Relaxed structures: I41md NbAs(101) on Ibam SiSe2(010)

7 cells of NbAs(101) on 4 of SiSe2(010), with [10-1] along [001]; the film is strained by −0.6% and −4.2% in the plane and +1.9% along its normal. The learned potential PET-MAD placed the film on the substrate, for up to three pairs of terminations. DFT then relaxed up to 6 Å on each side of the interface, with the rest of the substrate held and the rest of the film rigid, and the same atoms of each slab alone.

The interface (56 As, 56 Nb, 64 Se and 32 Si atoms), relaxed in r2SCAN+rVV10:
208
Lattice="-11.7015 0 0 -5.8508 -12.0155 0 0 0 46.08" pbc="T T F"
Se -14.628 -10.245 7.043
Se -8.777 -10.245 7.043
Se -8.777 -4.237 7.043
Se -2.926 -4.237 7.043
Se -11.704 -7.749 7.053
Se -5.853 -7.749 7.053
Se -11.704 -1.741 7.053
Se -5.853 -1.741 7.053
Si -13.166 -9.001 8.273
Si -10.242 -9.002 8.269
Si -7.315 -9.001 8.273
Si -4.391 -9.002 8.269
Si -10.242 -2.994 8.269
Si -7.315 -2.994 8.273
Si -4.391 -2.994 8.269
Si -1.464 -2.994 8.273
Se -11.702 -10.276 9.473
Se -5.851 -10.276 9.473
Se -14.63 -7.738 9.482
Se -8.78 -7.738 9.482
Se -11.702 -4.268 9.473
Se -5.851 -4.268 9.473
Se -8.78 -1.73 9.482
Se -2.929 -1.73 9.482
Se -14.627 -10.733 11.936
Se -8.776 -10.733 11.936
Se -11.701 -7.29 11.936
Se -5.851 -7.29 11.936
Se -8.776 -4.725 11.936
Se -2.925 -4.725 11.936
Se -11.701 -1.283 11.936
Se -5.851 -1.283 11.936
Si -13.164 -6.008 13.132
Si -10.239 -6.008 13.132
Si -7.314 -6.008 13.132
Si -4.388 -6.008 13.132
Si -10.239 0 13.132
Si -7.313 0 13.132
Si -4.388 0 13.132
Si -1.463 0 13.132
Se -11.701 -10.733 14.328
Se -5.851 -10.733 14.328
Se -14.627 -7.29 14.328
Se -8.776 -7.29 14.328
Se -11.701 -4.725 14.328
Se -5.851 -4.725 14.328
Se -8.776 -1.283 14.328
Se -2.925 -1.283 14.328
Se -14.627 -10.294 16.757
Se -8.776 -10.294 16.757
Se -11.701 -7.729 16.757
Se -5.851 -7.729 16.757
Se -8.776 -4.287 16.757
Se -2.925 -4.287 16.757
Se -11.701 -1.721 16.757
Se -5.851 -1.721 16.757
Si -13.164 -9.012 17.953
Si -10.239 -9.012 17.953
Si -7.314 -9.012 17.953
Si -4.388 -9.012 17.953
Si -10.239 -3.004 17.953
Si -7.314 -3.004 17.953
Si -4.388 -3.004 17.953
Si -1.463 -3.004 17.953
Se -11.701 -10.294 19.149
Se -5.851 -10.294 19.149
Se -14.627 -7.729 19.149
Se -8.776 -7.729 19.149
Se -11.701 -4.287 19.149
Se -5.851 -4.287 19.149
Se -8.776 -1.721 19.149
Se -2.925 -1.721 19.149
Se -8.752 -5.001 21.204
Se -3.275 -3.497 22.235
Se -12.221 -6.341 22.26
Se -9.93 -0.221 22.258
Se -11.929 -11.915 22.625
Se -9.945 -8.941 22.569
Se -1.933 -0.305 22.724
Si -10.37 -5.1 22.787
Si -7.361 -4.957 23.042
Se -6.104 -9.271 23.105
Se -5.417 -6.046 23.154
Si -13.27 -4.521 23.206
Si -14.009 -11.328 23.314
Si -8.164 -10.153 23.286
Se -11.457 -3.141 23.258
Se -13.763 -9.063 23.372
Se -6.752 -2.854 23.435
Si -5.795 -11.533 23.692
Si -11.655 -9.955 23.808
Si -4.747 -3.912 24.11
Se -8.97 -5.86 24.494
Se -14.1 -5.238 25.358
Se -14.228 -11.995 25.526
Se -8.434 -10.261 25.587
As -17.38 -11.989 26.103
As -11.532 -10.2 26.202
As -5.593 -8.505 26.297
As -11.47 -6.887 26.308
As -5.626 -1.715 26.262
As -5.704 -5.123 26.425
As -11.402 -3.384 26.396
Nb -3.781 -3.454 26.754
Nb -15.585 -10.248 27.021
Nb -3.801 -6.873 26.985
Nb -9.648 -5.131 26.974
Nb -9.72 -1.641 27.026
Nb -3.919 -0.008 26.992
Nb -9.709 -8.522 27.052
Nb -12.805 -11.97 27.686
Nb -6.935 -10.262 27.675
Nb -12.829 -8.52 27.746
Nb -12.8 -5.123 27.681
Nb -6.967 -3.379 27.735
Nb -1.11 -1.682 27.69
Nb -6.946 -6.861 27.774
As -3.433 -5.089 28.811
As -3.419 -1.743 28.795
As -15.118 -11.962 28.874
As -9.268 -10.289 28.863
As -15.118 -8.542 28.874
As -9.262 -6.805 28.875
As -9.272 -3.405 28.852
As -6.577 -11.985 29.629
As -12.426 -3.401 29.635
As -12.422 -10.271 29.651
As -6.575 -8.562 29.67
As -12.422 -6.815 29.657
As -6.585 -5.102 29.669
As -6.577 -1.675 29.652
Nb -10.592 -12.001 30.277
Nb -16.456 -10.269 30.297
Nb -10.603 -8.544 30.281
Nb -4.762 -6.818 30.278
Nb -10.608 -5.107 30.3
Nb -4.759 -3.398 30.289
Nb -10.61 -1.681 30.278
Nb -13.759 -11.982 31.091
Nb -7.91 -10.275 31.087
Nb -13.757 -8.546 31.081
Nb -7.91 -6.832 31.091
Nb -13.769 -5.106 31.076
Nb -7.917 -3.393 31.086
Nb -2.069 -1.687 31.06
As -16.078 -11.979 32.23
As -10.227 -10.262 32.23
As -4.377 -8.546 32.23
As -10.227 -6.829 32.23
As -4.377 -5.113 32.23
As -10.227 -3.396 32.23
As -4.377 -1.68 32.23
As -7.526 -11.983 33.025
As -13.377 -10.267 33.025
As -7.526 -8.55 33.025
As -13.377 -6.834 33.025
As -7.526 -5.117 33.025
As -1.675 -3.401 33.025
As -7.526 -1.684 33.025
Nb -11.552 -11.981 33.659
Nb -5.701 -10.264 33.659
Nb -11.552 -8.548 33.659
Nb -5.701 -6.831 33.659
Nb -11.552 -5.115 33.659
Nb -5.701 -3.398 33.659
Nb -11.552 -1.682 33.659
Nb -14.722 -11.982 34.46
Nb -8.871 -10.266 34.46
Nb -14.722 -8.55 34.46
Nb -8.871 -6.833 34.46
Nb -3.021 -5.117 34.46
Nb -8.871 -3.4 34.46
Nb -3.021 -1.683 34.46
As -17.053 -11.981 35.584
As -11.203 -10.265 35.584
As -5.352 -8.548 35.584
As -11.203 -6.832 35.584
As -5.352 -5.115 35.584
As -11.203 -3.399 35.584
As -5.352 -1.682 35.584
As -8.519 -11.984 36.448
As -14.37 -10.268 36.448
As -8.519 -8.551 36.448
As -14.37 -6.835 36.448
As -8.519 -5.118 36.448
As -2.668 -3.402 36.448
As -8.519 -1.685 36.448
Nb -12.493 -11.98 37.067
Nb -6.643 -10.264 37.067
Nb -12.493 -8.547 37.067
Nb -6.643 -6.831 37.067
Nb -12.493 -5.114 37.067
Nb -6.643 -3.398 37.067
Nb -12.493 -1.681 37.067
Nb -15.81 -11.986 37.759
Nb -9.959 -10.27 37.759
Nb -15.81 -8.553 37.759
Nb -9.959 -6.837 37.759
Nb -4.108 -5.12 37.759
Nb -9.959 -3.404 37.759
Nb -4.108 -1.687 37.759
As -6.253 -11.977 39.054
As -12.104 -10.261 39.054
As -6.253 -8.544 39.054
As -12.104 -6.828 39.054
As -6.253 -5.111 39.054
As -12.104 -3.395 39.054
As -6.253 -1.678 39.054

The strained slab of I41md NbAs(101) alone (56 As and 56 Nb atoms), relaxed in r2SCAN+rVV10:
112
Lattice="-11.7015 0 0 -5.8508 -12.0155 0 0 0 25.92" pbc="T T F"
As -17.326 -11.976 6.605
As -11.475 -10.259 6.605
As -5.624 -8.543 6.605
As -11.475 -6.826 6.605
As -5.624 -5.11 6.605
As -11.475 -3.393 6.605
As -5.624 -1.677 6.605
Nb -9.665 -11.977 7.263
Nb -15.516 -10.26 7.263
Nb -9.665 -8.544 7.263
Nb -3.814 -6.827 7.263
Nb -9.665 -5.111 7.263
Nb -3.814 -3.394 7.263
Nb -9.665 -1.678 7.263
Nb -12.807 -11.978 8.012
Nb -6.956 -10.261 8.012
Nb -12.807 -8.545 8.012
Nb -6.956 -6.828 8.012
Nb -12.807 -5.112 8.012
Nb -6.956 -3.395 8.012
Nb -1.105 -1.679 8.012
As -15.129 -11.976 9.12
As -9.279 -10.259 9.12
As -15.129 -8.543 9.12
As -9.279 -6.827 9.12
As -3.428 -5.11 9.12
As -9.279 -3.393 9.12
As -3.428 -1.677 9.12
As -6.597 -11.977 9.945
As -12.447 -10.261 9.945
As -6.597 -8.544 9.945
As -12.447 -6.827 9.945
As -6.597 -5.111 9.945
As -12.447 -3.395 9.945
As -6.597 -1.678 9.945
Nb -10.618 -11.976 10.55
Nb -16.469 -10.26 10.55
Nb -10.618 -8.543 10.55
Nb -4.768 -6.827 10.55
Nb -10.618 -5.111 10.55
Nb -4.768 -3.394 10.55
Nb -10.618 -1.677 10.55
Nb -13.789 -11.979 11.361
Nb -7.938 -10.262 11.361
Nb -13.789 -8.546 11.361
Nb -7.938 -6.829 11.361
Nb -13.789 -5.113 11.361
Nb -7.938 -3.396 11.361
Nb -2.088 -1.68 11.361
As -16.105 -11.975 12.506
As -10.254 -10.259 12.506
As -4.403 -8.542 12.506
As -10.254 -6.826 12.506
As -4.403 -5.109 12.506
As -10.254 -3.393 12.506
As -4.403 -1.676 12.506
As -7.552 -11.98 13.301
As -13.403 -10.264 13.301
As -7.552 -8.547 13.301
As -13.403 -6.831 13.301
As -7.552 -5.114 13.301
As -1.702 -3.398 13.301
As -7.552 -1.681 13.301
Nb -11.578 -11.978 13.935
Nb -5.727 -10.261 13.935
Nb -11.578 -8.545 13.935
Nb -5.727 -6.828 13.935
Nb -11.578 -5.112 13.935
Nb -5.727 -3.395 13.935
Nb -11.578 -1.679 13.935
Nb -14.748 -11.979 14.735
Nb -8.898 -10.263 14.735
Nb -14.748 -8.546 14.735
Nb -8.898 -6.83 14.735
Nb -3.047 -5.113 14.735
Nb -8.898 -3.397 14.735
Nb -3.047 -1.68 14.735
As -17.08 -11.978 15.86
As -11.229 -10.262 15.86
As -5.378 -8.545 15.86
As -11.229 -6.829 15.86
As -5.378 -5.112 15.86
As -11.229 -3.396 15.86
As -5.378 -1.679 15.86
As -8.545 -11.981 16.724
As -14.396 -10.264 16.724
As -8.545 -8.548 16.724
As -14.396 -6.832 16.724
As -8.545 -5.115 16.724
As -2.695 -3.399 16.724
As -8.545 -1.682 16.724
Nb -12.519 -11.977 17.343
Nb -6.669 -10.261 17.343
Nb -12.519 -8.544 17.343
Nb -6.669 -6.828 17.343
Nb -12.519 -5.111 17.343
Nb -6.669 -3.395 17.343
Nb -0.818 -1.678 17.343
Nb -15.836 -11.983 18.035
Nb -9.985 -10.267 18.035
Nb -15.836 -8.55 18.035
Nb -9.985 -6.834 18.035
Nb -4.135 -5.117 18.035
Nb -9.985 -3.401 18.035
Nb -4.135 -1.684 18.035
As -6.28 -11.974 19.33
As -12.13 -10.258 19.33
As -6.28 -8.541 19.33
As -12.13 -6.824 19.33
As -6.28 -5.108 19.33
As -12.13 -3.392 19.33
As -6.28 -1.675 19.33

The interface (56 As, 56 Nb, 64 Se and 32 Si atoms), relaxed in r2SCAN+rVV10:
208
Lattice="-11.7015 0 0 -5.8508 -12.0155 0 0 0 46.08" pbc="T T F"
Se -14.628 -10.245 7.089
Se -8.777 -10.245 7.089
Se -11.704 -7.749 7.099
Se -5.853 -7.749 7.099
Se -8.777 -4.237 7.089
Se -2.926 -4.237 7.089
Se -11.704 -1.741 7.099
Se -5.853 -1.741 7.099
Si -13.166 -9.001 8.319
Si -10.242 -9.002 8.316
Si -7.315 -9.001 8.319
Si -4.391 -9.002 8.316
Si -10.242 -2.994 8.316
Si -7.315 -2.994 8.319
Si -4.391 -2.994 8.316
Si -1.464 -2.994 8.319
Se -11.702 -10.276 9.52
Se -5.851 -10.276 9.52
Se -14.63 -7.738 9.528
Se -8.78 -7.738 9.528
Se -11.702 -4.268 9.52
Se -5.851 -4.268 9.52
Se -8.78 -1.73 9.528
Se -2.929 -1.73 9.528
Se -14.627 -10.733 11.983
Se -8.776 -10.733 11.983
Se -11.701 -7.29 11.983
Se -5.851 -7.29 11.983
Se -8.776 -4.725 11.983
Se -2.925 -4.725 11.983
Se -11.701 -1.283 11.983
Se -5.851 -1.283 11.983
Si -13.164 -6.008 13.179
Si -10.239 -6.008 13.179
Si -7.314 -6.008 13.179
Si -4.388 -6.008 13.179
Si -10.239 0 13.179
Si -7.313 0 13.179
Si -4.388 0 13.179
Si -1.463 0 13.179
Se -11.701 -10.733 14.375
Se -5.851 -10.733 14.375
Se -14.627 -7.29 14.375
Se -8.776 -7.29 14.375
Se -11.701 -4.725 14.375
Se -5.851 -4.725 14.375
Se -8.776 -1.283 14.375
Se -2.925 -1.283 14.375
Se -14.627 -10.294 16.803
Se -8.776 -10.294 16.803
Se -11.701 -7.729 16.803
Se -5.851 -7.729 16.803
Se -8.776 -4.287 16.803
Se -2.925 -4.287 16.803
Se -11.701 -1.721 16.803
Se -5.851 -1.721 16.803
Si -13.164 -9.012 17.999
Si -10.239 -9.012 17.999
Si -7.314 -9.012 17.999
Si -4.388 -9.012 17.999
Si -10.239 -3.004 17.999
Si -7.314 -3.004 17.999
Si -4.388 -3.004 17.999
Si -1.463 -3.004 17.999
Se -11.701 -10.294 19.196
Se -5.851 -10.294 19.196
Se -14.627 -7.729 19.196
Se -8.776 -7.729 19.196
Se -11.701 -4.287 19.196
Se -5.851 -4.287 19.196
Se -8.776 -1.721 19.196
Se -2.925 -1.721 19.196
Se -11.678 -7.281 21.497
Se -11.805 -1.293 21.524
Se -14.674 -10.748 21.573
Se -8.863 -10.744 21.597
Se -5.903 -7.332 21.55
Se -2.94 -4.756 21.57
Se -8.733 -4.697 21.635
Se -5.937 -1.329 21.563
Si -13.165 -6.061 22.725
Si -4.38 -6.104 22.723
Si -10.241 -6.011 22.737
Si -10.32 -0.029 22.709
Si -7.316 -6.052 22.815
Si -7.396 -0.054 22.777
Si -4.464 -0.059 22.757
Si -1.548 -0.033 22.766
Se -14.611 -7.424 23.849
Se -8.903 -1.331 23.916
Se -11.768 -10.844 24.019
Se -5.911 -10.785 23.962
Se -8.834 -7.305 23.968
Se -5.787 -4.873 24.042
Se -11.727 -4.8 23.98
Se -3.004 -1.332 23.953
As -7.335 -11.45 26.893
As -13.197 -9.716 26.873
As -7.246 -8.029 26.859
As -13.171 -6.294 26.885
As -7.354 -4.578 26.885
As -1.434 -2.863 26.857
As -7.283 -1.154 26.873
As -10.613 -11.465 27.64
As -4.768 -9.741 27.614
As -10.604 -8.037 27.568
As -4.771 -6.319 27.616
As -10.612 -4.596 27.641
As -4.763 -2.88 27.581
As -10.613 -1.168 27.58
Nb -8.725 -6.327 28.247
Nb -14.573 -11.472 28.252
Nb -8.725 -9.74 28.254
Nb -14.602 -8.022 28.267
Nb -2.873 -4.596 28.25
Nb -8.743 -2.871 28.267
Nb -2.888 -1.169 28.252
Nb -6.064 -11.463 29.061
Nb -11.925 -9.753 29.058
Nb -6.072 -8.036 29.102
Nb -11.914 -6.317 29.065
Nb -6.069 -4.6 29.055
Nb -11.927 -2.887 29.08
Nb -6.067 -1.168 29.085
As -8.391 -11.465 30.213
As -14.246 -9.75 30.213
As -8.4 -8.032 30.215
As -14.241 -6.309 30.216
As -8.392 -4.603 30.212
As -2.549 -2.882 30.212
As -8.395 -1.163 30.216
As -11.557 -11.464 31.049
As -11.558 -8.037 31.041
As -5.704 -6.313 31.049
As -11.556 -4.601 31.05
As -5.707 -2.887 31.047
As -11.555 -1.167 31.044
As -5.704 -9.752 31.054
Nb -15.58 -11.466 31.666
Nb -9.73 -9.747 31.666
Nb -15.577 -8.03 31.666
Nb -9.732 -6.318 31.666
Nb -3.879 -4.597 31.666
Nb -9.727 -2.882 31.665
Nb -3.879 -1.166 31.666
Nb -7.046 -11.467 32.468
Nb -12.897 -9.751 32.468
Nb -7.046 -8.034 32.468
Nb -12.897 -6.318 32.468
Nb -7.046 -4.601 32.468
Nb -12.897 -2.885 32.468
Nb -7.046 -1.168 32.468
As -9.35 -11.463 33.617
As -15.201 -9.747 33.617
As -9.35 -8.03 33.617
As -3.499 -6.314 33.617
As -9.35 -4.597 33.617
As -3.499 -2.881 33.617
As -9.35 -1.164 33.617
As -12.581 -11.468 34.417
As -6.73 -9.752 34.417
As -12.581 -8.035 34.417
As -6.73 -6.319 34.417
As -12.581 -4.602 34.417
As -6.73 -2.886 34.417
As -0.879 -1.169 34.417
Nb -16.584 -11.465 34.963
Nb -10.733 -9.748 34.963
Nb -4.882 -8.032 34.963
Nb -10.733 -6.315 34.963
Nb -4.882 -4.599 34.963
Nb -10.733 -2.882 34.963
Nb -4.882 -1.166 34.963
Nb -8.028 -11.466 35.89
Nb -13.879 -9.749 35.89
Nb -8.028 -8.033 35.89
Nb -13.879 -6.316 35.89
Nb -8.028 -4.6 35.89
Nb -2.177 -2.884 35.89
Nb -8.028 -1.167 35.89
As -10.417 -11.466 36.84
As -16.268 -9.749 36.84
As -10.417 -8.033 36.84
As -4.566 -6.316 36.84
As -10.417 -4.6 36.84
As -4.566 -2.883 36.84
As -10.417 -1.167 36.84
As -13.53 -11.467 37.973
As -7.679 -9.75 37.973
As -13.53 -8.034 37.973
As -7.679 -6.317 37.973
As -13.53 -4.601 37.973
As -7.679 -2.884 37.973
As -1.829 -1.168 37.973
Nb -5.701 -11.466 38.367
Nb -11.552 -9.749 38.367
Nb -5.701 -8.033 38.367
Nb -11.552 -6.316 38.367
Nb -5.701 -4.6 38.367
Nb -11.552 -2.883 38.367
Nb -5.701 -1.167 38.367
Nb -9.352 -11.466 39.059
Nb -15.203 -9.749 39.059
Nb -9.352 -8.033 39.059
Nb -3.501 -6.316 39.059
Nb -9.352 -4.6 39.059
Nb -3.501 -2.883 39.059
Nb -9.352 -1.167 39.059

The strained slab of I41md NbAs(101) alone (56 As and 56 Nb atoms), relaxed in r2SCAN+rVV10:
112
Lattice="-11.7015 0 0 -5.8508 -12.0155 0 0 0 25.6" pbc="T T F"
As -7.303 -11.445 6.716
As -13.154 -9.728 6.716
As -7.302 -8.012 6.716
As -13.154 -6.295 6.716
As -7.303 -4.579 6.716
As -1.452 -2.862 6.716
As -7.303 -1.146 6.716
As -10.624 -11.461 7.464
As -4.774 -9.745 7.464
As -10.624 -8.028 7.464
As -4.774 -6.312 7.464
As -10.624 -4.595 7.464
As -4.773 -2.879 7.464
As -10.624 -1.162 7.464
Nb -14.586 -11.461 8.104
Nb -8.735 -9.744 8.104
Nb -14.586 -8.028 8.104
Nb -8.735 -6.311 8.104
Nb -2.884 -4.595 8.104
Nb -8.735 -2.878 8.104
Nb -2.884 -1.162 8.104
Nb -6.082 -11.464 8.933
Nb -11.933 -9.748 8.933
Nb -6.082 -8.031 8.933
Nb -11.933 -6.315 8.933
Nb -6.082 -4.598 8.933
Nb -11.933 -2.882 8.933
Nb -6.082 -1.165 8.933
As -8.405 -11.461 10.066
As -14.255 -9.745 10.066
As -8.405 -8.028 10.066
As -14.255 -6.312 10.066
As -8.405 -4.596 10.066
As -2.554 -2.879 10.066
As -8.405 -1.163 10.066
As -11.562 -11.463 10.905
As -5.711 -9.747 10.905
As -11.562 -8.03 10.905
As -5.711 -6.314 10.905
As -11.562 -4.598 10.905
As -5.711 -2.881 10.905
As -11.562 -1.165 10.905
Nb -15.586 -11.462 11.522
Nb -9.736 -9.745 11.522
Nb -15.586 -8.028 11.522
Nb -9.736 -6.312 11.522
Nb -3.885 -4.596 11.522
Nb -9.736 -2.879 11.522
Nb -3.885 -1.163 11.522
Nb -7.052 -11.464 12.323
Nb -12.903 -9.748 12.323
Nb -7.052 -8.031 12.323
Nb -12.903 -6.315 12.323
Nb -7.052 -4.598 12.323
Nb -12.903 -2.882 12.323
Nb -7.052 -1.165 12.323
As -9.357 -11.46 13.472
As -15.207 -9.743 13.472
As -9.357 -8.027 13.472
As -3.506 -6.311 13.472
As -9.357 -4.594 13.472
As -3.506 -2.877 13.472
As -9.357 -1.161 13.472
As -12.587 -11.465 14.273
As -6.736 -9.748 14.273
As -12.587 -8.032 14.273
As -6.736 -6.316 14.273
As -12.587 -4.599 14.273
As -6.737 -2.882 14.273
As -0.886 -1.166 14.273
Nb -16.59 -11.461 14.819
Nb -10.739 -9.745 14.819
Nb -4.889 -8.028 14.819
Nb -10.739 -6.312 14.819
Nb -4.889 -4.596 14.819
Nb -10.739 -2.879 14.819
Nb -4.889 -1.163 14.819
Nb -8.034 -11.463 15.746
Nb -13.885 -9.746 15.746
Nb -8.034 -8.03 15.746
Nb -13.885 -6.313 15.746
Nb -8.034 -4.597 15.746
Nb -2.184 -2.88 15.746
Nb -8.034 -1.164 15.746
As -10.423 -11.463 16.696
As -16.274 -9.746 16.696
As -10.423 -8.03 16.696
As -4.573 -6.313 16.696
As -10.423 -4.597 16.696
As -4.573 -2.88 16.696
As -10.423 -1.164 16.696
As -13.537 -11.463 17.828
As -7.686 -9.747 17.828
As -13.537 -8.03 17.828
As -7.686 -6.314 17.828
As -13.537 -4.597 17.828
As -7.686 -2.881 17.828
As -1.835 -1.164 17.828
Nb -5.708 -11.462 18.222
Nb -11.558 -9.746 18.222
Nb -5.708 -8.029 18.222
Nb -11.558 -6.313 18.222
Nb -5.708 -4.596 18.222
Nb -11.558 -2.88 18.222
Nb -5.708 -1.163 18.222
Nb -9.358 -11.462 18.915
Nb -15.209 -9.746 18.915
Nb -9.358 -8.029 18.915
Nb -3.507 -6.313 18.915
Nb -9.358 -4.596 18.915
Nb -3.508 -2.88 18.915
Nb -9.358 -1.163 18.915
